Relaxed structures: Ni3In7 with Au on 1 of 6 Ni sites and Pb on 6 of 14 In sites

The cell and atoms relaxed within their starting symmetry. The learned potential PET-MAD chose the sites of any additives.

The crystal (AuIn8Ni5Pb6), relaxed in r2SCAN:
{"group": "I4mm", "cell": {"a": 9.379, "c": 9.891}, "sites": [["Au", "2a", 0, 0, 0.3462], ["In", "8c", 0.1612, 0.1612, 0.1427], ["In", "8d", 0, 0.2554, 0.5159], ["Ni", "2a", 0, 0, 0.6321], ["Ni", "8d", 0, 0.3519, 0.0077], ["Pb", "4b", 0, 0.5, 0.261], ["Pb", "8c", 0.1705, 0.1705, 0.8336]]}
